Relaxed structures from a DFT study of C2H6 adsorbed on amorphous HfO2 with 6.7 OH per nm²

They can include metastable forms and reference structures, such as a clean host or a free molecule. Learned potentials proposed many of the starting structures, and made any amorphous part.

A slab (C2H20Hf28O63), relaxed in r2SCAN+rVV10 with the first 49 atoms held:
113
Lattice="11.0452 0 0 -0.3012 10.8186 0 0 0 34" pbc="T T F"
H 3.936 6.808 5
O 4.146 7.473 5.655
H 0.503 1.544 6.021
H 2.618 3.776 6.006
O 1.034 0.885 6.479
O 1.971 3.436 6.627
H 6.892 8.544 6.691
O 1.544 9.102 6.869
O 9.528 8.735 7.066
Hf 3.057 7.979 7.209
H 4.377 10.627 7.22
O 2.018 6.307 7.3
O 4.565 9.685 7.311
O 6.901 8.257 7.61
Hf -0.088 9.996 7.559
O 10.165 4.413 7.75
Hf 2.333 1.742 7.914
O 4.261 1.958 7.916
Hf 1.026 4.792 7.981
H 6.879 6.044 7.958
O 9.872 0.572 8.287
O 6.962 5.309 8.578
O 7.571 2.533 8.751
Hf 8.725 8.243 8.782
O 1.72 0.124 8.932
Hf 5.617 9.168 9.042
O 1.548 3.061 9.13
Hf 8.717 4.309 9.109
O 3.958 7.954 9.117
Hf 5.618 2.347 9.356
O 9.403 6.454 9.389
O 10.53 9.066 9.431
O 5.564 0.263 9.567
Hf 8.797 1.012 9.78
O 7.66 9.826 9.836
O 0.983 5.385 9.872
O 5.046 4.194 9.951
O 6.887 7.56 9.973
O 9.74 2.813 10.215
Hf 6.206 5.764 10.69
O 1.466 8.172 10.661
Hf 0.733 10.249 10.7
Hf -0.152 6.857 10.828
Hf 0.517 3.438 10.92
O 7.726 4.499 10.956
O 4.279 2.079 11.061
O 6.846 1.814 11.203
Hf 3.387 7.977 11.179
O 5.192 9.052 11.168
O 9.968 0.16 11.254
O 0.984 1.479 11.339
O 4.172 6.113 11.327
Hf 5.155 0.299 11.635
O 10.299 5.037 11.595
O 2.799 10.178 11.552
Hf 7.383 8.697 11.748
Hf 4.023 4.005 11.763
O 9.407 8.09 11.792
O 2.087 3.87 12.165
O 6.733 6.885 12.468
O 6.688 10.458 12.495
Hf 7.482 3.127 12.606
O 5.77 4.239 12.605
O 0.453 9.903 12.729
O 0.392 6.871 12.919
Hf 10.793 1.061 12.986
O 8.86 1.717 13.229
O -0.073 3.153 13.235
O 3.02 8.109 13.242
O 4.434 0.161 13.532
Hf 10.227 5.153 13.581
O 8.283 4.697 13.796
Hf 10.159 8.595 13.754
O 7.944 8.763 13.838
Hf 2.251 10.087 13.761
H 5.794 4.865 13.917
O 3.201 5.199 14.018
Hf 7.918 0.135 14.145
O 1.575 1.225 14.07
O 6.576 1.873 14.107
Hf 1.862 3.328 14.168
O 3.902 2.859 14.314
Hf 7.422 6.693 14.379
Hf 1.931 6.803 14.377
O 9.632 10.522 14.391
O 9.462 6.837 14.621
O 0.746 5.05 14.825
O 5.88 5.306 14.837
O 0.995 8.621 14.861
Hf 4.936 1.327 15.092
H 9.405 2.673 15.53
O 3.121 10.678 15.71
O 6.247 10.699 15.713
Hf 4.189 4.674 15.805
O 6.644 7.636 15.961
H 6.151 9.771 15.999
O 2.96 6.457 16.173
O 2.352 3.59 16.253
H 7.563 4.059 16.483
H 6.058 7.13 16.545
H 2.521 10.729 16.459
C 9.197 2.643 16.602
O 5.058 2.809 16.615
H 1.68 4.163 16.64
H 8.58 1.759 16.797
H 9.113 4.798 16.884
C 8.487 3.916 17.048
H 3.172 6.926 16.983
H 10.144 2.496 17.126
H 5.541 2.836 17.442
O 4.937 5.541 17.478
H 5.687 5.211 17.974
H 8.248 3.885 18.115

A slab (C2H20Hf28O63), relaxed in r2SCAN+rVV10 with the first 49 atoms held:
113
Lattice="11.0452 0 0 -0.3012 10.8186 0 0 0 34" pbc="T T F"
H 3.936 6.808 5
O 4.146 7.473 5.655
H 0.503 1.544 6.021
H 2.618 3.776 6.006
O 1.034 0.885 6.479
O 1.971 3.436 6.627
H 6.892 8.544 6.691
O 1.544 9.102 6.869
O 9.528 8.735 7.066
Hf 3.057 7.979 7.209
H 4.377 10.627 7.22
O 2.018 6.307 7.3
O 4.565 9.685 7.311
O 6.901 8.257 7.61
Hf -0.088 9.996 7.559
O 10.165 4.413 7.75
Hf 2.333 1.742 7.914
O 4.261 1.958 7.916
Hf 1.026 4.792 7.981
H 6.879 6.044 7.958
O 9.872 0.572 8.287
O 6.962 5.309 8.578
O 7.571 2.533 8.751
Hf 8.725 8.243 8.782
O 1.72 0.124 8.932
Hf 5.617 9.168 9.042
O 1.548 3.061 9.13
Hf 8.717 4.309 9.109
O 3.958 7.954 9.117
Hf 5.618 2.347 9.356
O 9.403 6.454 9.389
O 10.53 9.066 9.431
O 5.564 0.263 9.567
Hf 8.797 1.012 9.78
O 7.66 9.826 9.836
O 0.983 5.385 9.872
O 5.046 4.194 9.951
O 6.887 7.56 9.973
O 9.74 2.813 10.215
Hf 6.206 5.764 10.69
O 1.466 8.172 10.661
Hf 0.733 10.249 10.7
Hf -0.152 6.857 10.828
Hf 0.517 3.438 10.92
O 7.726 4.499 10.956
O 4.279 2.079 11.061
O 6.846 1.814 11.203
Hf 3.387 7.977 11.179
O 5.192 9.052 11.168
O 9.968 0.159 11.254
O 0.985 1.479 11.339
O 4.172 6.113 11.327
Hf 5.155 0.299 11.635
O 10.299 5.037 11.595
O 2.799 10.177 11.552
Hf 7.383 8.697 11.748
Hf 4.023 4.005 11.763
O 9.407 8.09 11.792
O 2.087 3.87 12.165
O 6.733 6.885 12.468
O 6.688 10.458 12.496
Hf 7.482 3.127 12.606
O 5.769 4.239 12.605
O 0.454 9.903 12.729
O 0.392 6.871 12.919
Hf 10.793 1.061 12.986
O 8.86 1.717 13.227
O -0.073 3.153 13.235
O 3.02 8.109 13.242
O 4.433 0.162 13.532
Hf 10.228 5.153 13.581
O 8.284 4.698 13.795
Hf 10.159 8.595 13.754
O 7.944 8.763 13.838
Hf 2.252 10.087 13.761
H 5.793 4.866 13.916
O 3.201 5.199 14.017
Hf 7.919 0.135 14.145
O 1.575 1.225 14.07
O 6.577 1.874 14.108
Hf 1.862 3.327 14.168
O 3.903 2.859 14.314
Hf 7.422 6.693 14.379
Hf 1.931 6.802 14.377
O 9.632 10.523 14.391
O 9.462 6.837 14.621
O 0.746 5.05 14.825
O 5.88 5.306 14.836
O 0.995 8.621 14.861
Hf 4.936 1.327 15.092
H 9.405 2.665 15.524
O 3.122 10.677 15.71
O 6.247 10.697 15.712
Hf 4.19 4.673 15.804
O 6.644 7.636 15.96
H 6.151 9.768 15.997
O 2.961 6.456 16.172
O 2.351 3.591 16.253
H 7.562 4.049 16.477
H 6.057 7.13 16.543
H 2.522 10.726 16.459
C 9.201 2.64 16.597
O 5.055 2.808 16.616
H 1.68 4.166 16.639
H 8.588 1.755 16.799
H 9.112 4.796 16.865
C 8.489 3.913 17.038
H 3.173 6.926 16.983
H 10.151 2.498 17.118
H 5.519 2.831 17.454
O 4.938 5.54 17.477
H 5.693 5.211 17.968
H 8.255 3.889 18.106

A slab (C2H20Hf28O63), relaxed in r2SCAN+rVV10 with the first 49 atoms held:
113
Lattice="11.0452 0 0 -0.3012 10.8186 0 0 0 34" pbc="T T F"
H 3.936 6.808 5
O 4.146 7.473 5.655
H 0.503 1.544 6.021
H 2.618 3.776 6.006
O 1.034 0.885 6.479
O 1.971 3.436 6.627
H 6.892 8.544 6.691
O 1.544 9.102 6.869
O 9.528 8.735 7.066
Hf 3.057 7.979 7.209
H 4.377 10.627 7.22
O 2.018 6.307 7.3
O 4.565 9.685 7.311
O 6.901 8.257 7.61
Hf -0.088 9.996 7.559
O 10.165 4.413 7.75
Hf 2.333 1.742 7.914
O 4.261 1.958 7.916
Hf 1.026 4.792 7.981
H 6.879 6.044 7.958
O 9.872 0.572 8.287
O 6.962 5.309 8.578
O 7.571 2.533 8.751
Hf 8.725 8.243 8.782
O 1.72 0.124 8.932
Hf 5.617 9.168 9.042
O 1.548 3.061 9.13
Hf 8.717 4.309 9.109
O 3.958 7.954 9.117
Hf 5.618 2.347 9.356
O 9.403 6.454 9.389
O 10.53 9.066 9.431
O 5.564 0.263 9.567
Hf 8.797 1.012 9.78
O 7.66 9.826 9.836
O 0.983 5.385 9.872
O 5.046 4.194 9.951
O 6.887 7.56 9.973
O 9.74 2.813 10.215
Hf 6.206 5.764 10.69
O 1.466 8.172 10.661
Hf 0.733 10.249 10.7
Hf -0.152 6.857 10.828
Hf 0.517 3.438 10.92
O 7.726 4.499 10.956
O 4.279 2.079 11.061
O 6.846 1.814 11.203
Hf 3.387 7.977 11.179
O 5.192 9.052 11.168
O 9.955 0.165 11.264
O 0.98 1.476 11.337
O 4.174 6.113 11.328
O 2.795 10.178 11.548
Hf 5.154 0.3 11.635
O 10.296 5.039 11.594
Hf 7.383 8.696 11.746
Hf 4.027 4.005 11.768
O 9.404 8.091 11.791
O 2.09 3.874 12.159
O 6.732 6.884 12.468
O 6.691 10.459 12.49
Hf 7.482 3.124 12.608
O 5.775 4.24 12.609
O 0.448 9.903 12.728
O 0.389 6.874 12.916
Hf 10.788 1.061 12.988
O -0.071 3.154 13.22
O 3.021 8.111 13.239
O 8.86 1.726 13.268
O 4.431 0.148 13.531
Hf 10.227 5.151 13.579
O 8.283 4.694 13.804
Hf 10.157 8.592 13.753
O 7.94 8.761 13.837
Hf 2.246 10.083 13.76
H 5.802 4.854 13.929
O 3.214 5.201 14.013
Hf 7.912 0.127 14.144
O 1.569 1.224 14.069
O 6.561 1.865 14.095
Hf 1.863 3.325 14.159
O 3.897 2.854 14.296
Hf 7.42 6.69 14.378
Hf 1.935 6.8 14.37
O 9.628 10.518 14.395
O 9.46 6.834 14.622
O 0.76 5.055 14.803
O 5.889 5.292 14.85
O 0.995 8.618 14.858
Hf 4.925 1.325 15.085
H 9.975 2.729 15.732
O 3.112 10.677 15.707
O 6.244 10.701 15.714
Hf 4.186 4.673 15.805
O 6.64 7.633 15.959
H 6.147 9.774 16.005
H 7.657 3.516 16.232
O 2.35 3.582 16.243
O 2.957 6.457 16.168
H 6.057 7.126 16.545
H 2.51 10.735 16.454
O 5.032 2.802 16.613
H 1.674 4.142 16.641
H 10.041 4.237 16.649
C 9.744 3.186 16.699
C 8.261 3.048 17.012
H 3.163 6.923 16.982
H 7.965 1.997 17.08
H 5.603 2.835 17.382
H 10.37 2.698 17.45
O 4.92 5.543 17.481
H 8.02 3.521 17.969
H 5.639 5.193 18.01

A slab (C2H20Hf28O63), relaxed in r2SCAN+rVV10 with the first 49 atoms held:
113
Lattice="11.0452 0 0 -0.3012 10.8186 0 0 0 34" pbc="T T F"
H 3.936 6.808 5
O 4.146 7.473 5.655
H 0.503 1.544 6.021
H 2.618 3.776 6.006
O 1.034 0.885 6.479
O 1.971 3.436 6.627
H 6.892 8.544 6.691
O 1.544 9.102 6.869
O 9.528 8.735 7.066
Hf 3.057 7.979 7.209
H 4.377 10.627 7.22
O 2.018 6.307 7.3
O 4.565 9.685 7.311
O 6.901 8.257 7.61
Hf -0.088 9.996 7.559
O 10.165 4.413 7.75
Hf 2.333 1.742 7.914
O 4.261 1.958 7.916
Hf 1.026 4.792 7.981
H 6.879 6.044 7.958
O 9.872 0.572 8.287
O 6.962 5.309 8.578
O 7.571 2.533 8.751
Hf 8.725 8.243 8.782
O 1.72 0.124 8.932
Hf 5.617 9.168 9.042
O 1.548 3.061 9.13
Hf 8.717 4.309 9.109
O 3.958 7.954 9.117
Hf 5.618 2.347 9.356
O 9.403 6.454 9.389
O 10.53 9.066 9.431
O 5.564 0.263 9.567
Hf 8.797 1.012 9.78
O 7.66 9.826 9.836
O 0.983 5.385 9.872
O 5.046 4.194 9.951
O 6.887 7.56 9.973
O 9.74 2.813 10.215
Hf 6.206 5.764 10.69
O 1.466 8.172 10.661
Hf 0.733 10.249 10.7
Hf -0.152 6.857 10.828
Hf 0.517 3.438 10.92
O 7.726 4.499 10.956
O 4.279 2.079 11.061
O 6.846 1.814 11.203
Hf 3.387 7.977 11.179
O 5.192 9.052 11.168
O 9.957 0.163 11.261
O 0.979 1.477 11.337
O 4.174 6.113 11.329
O 2.795 10.176 11.547
Hf 5.158 0.301 11.636
O 10.296 5.038 11.594
Hf 7.384 8.699 11.747
Hf 4.026 4.004 11.769
O 9.405 8.091 11.791
O 2.089 3.872 12.162
O 6.737 6.885 12.468
O 6.692 10.459 12.496
Hf 7.482 3.125 12.606
O 5.775 4.244 12.608
O 0.447 9.903 12.727
O 0.39 6.871 12.917
Hf 10.786 1.062 12.986
O -0.072 3.154 13.224
O 3.018 8.109 13.241
O 8.858 1.723 13.255
O 4.424 0.151 13.526
Hf 10.226 5.15 13.579
O 8.285 4.69 13.81
Hf 10.157 8.593 13.753
O 7.943 8.764 13.839
Hf 2.245 10.083 13.757
H 5.803 4.863 13.922
O 3.207 5.201 14.014
O 1.57 1.224 14.067
O 6.557 1.863 14.086
Hf 7.913 0.131 14.153
Hf 1.861 3.325 14.163
O 3.9 2.858 14.294
Hf 7.42 6.694 14.377
Hf 1.931 6.801 14.374
O 9.631 10.52 14.395
O 9.46 6.835 14.62
O 0.752 5.051 14.816
O 5.887 5.305 14.842
O 0.992 8.618 14.859
Hf 4.924 1.321 15.081
O 3.107 10.679 15.706
O 6.211 10.673 15.689
Hf 4.192 4.674 15.799
H 8.343 2.381 15.866
H 10.865 1.935 16.033
O 6.632 7.646 15.952
H 6.111 9.74 15.959
O 2.366 3.58 16.246
O 2.962 6.457 16.167
H 2.501 10.736 16.45
H 6.046 7.14 16.535
O 5.062 2.806 16.601
H 10.411 3.553 16.599
H 1.691 4.134 16.653
C 8.839 2.071 16.791
C 10.302 2.483 16.794
H 8.731 0.99 16.918
H 3.168 6.92 16.983
H 5.514 2.816 17.445
O 4.916 5.537 17.486
H 8.287 2.541 17.609
H 10.781 2.269 17.751
H 5.653 5.203 17.999
